Ca2CuO2Br (R-3m)

Ca2CuO2Br was modelled from Ca2CuO2Cl (R-3m; itself a constructed crystal) by replacing Cl by Br.

How was it computed?
The geometry is from r2SCAN (VASP, 520 eV cutoff) under symmetry constraints. Single-point runs followed with the hybrid HSE06 (VASP).

Computing times, on virtual CPUs of a shared Intel Xeon server
Method | k-points | One run
r2SCAN (VASP) | 8×8×8 | 4 min on 2 CPUs
TPSS (VASP) | 8×8×8 | 9.9 min on 1 CPU
MGGAC (VASP) | 8×8×8 | 9.3 min on 1 CPU
M06 (VASP) | 4×4×4 | 7.2 min on 8 CPUs
HSE06 (VASP) | 4×4×4 | 4.1 min on 8 CPUs
One run is the wall time to compute the 6-atom cell from scratch, at fixed geometry with those k-points, plus any analysis of its bands, orbitals and charges, which differs between methods.

The formation energy's elemental references include the Br2 molecule. For the thermal conductivity, force constants were fitted to randomly displaced supercells, with k-meshes of their own, for the phonons' Boltzmann equation with three-phonon, four-phonon and isotope scattering. The crystal is perfect, ordered and at its 0 K volume, and conduction and scattering by electrons are left out. With r2SCAN or PBEsol, half of about 90 measured crystals came within a fifth and nine in ten within a factor of 2, not counting the softest and most anharmonic, for which no value is given. Where no program gave Born charges under r2SCAN, PBEsol's were used, which in eleven tests changed a value by up to 4%. A learned potential lacks long-range dipole forces, and is typically 10 to 25% from DFT.

What does the calculation predict?
Method | Band gap (eV) | Formation energy (eV/atom) | Volume per atom (Å³) | Mean lattice thermal conductivity at 300 K (W/(m K))
r2SCAN | 3.14 | −2.363 | 19.14 | 5.93
HSE06 | 4.30 | n/a | n/a | n/a

In r2SCAN the gap is direct; the valence edge is mainly Cu d and O p; the conduction edge is mainly Ca d, Cu p and O p.

What is known of its stability?
At 0 K, r2SCAN finds no imaginary vibration at the zone centre.

Where are the atoms?
The crystal is trigonal (R-3m). Its primitive cell in POSCAR format:
Ca2CuO2Br
1.0
3.7829 0 0
-1.8915 -3.2761 0
0 2.1841 -9.264
O Br Ca Cu
2 1 2 1
Direct
0.9349 0.8698 0.8047
0.0651 0.1302 0.1953
0.5 0 0.5
0.754 0.5081 0.2621
0.246 0.4919 0.7379
0 0 0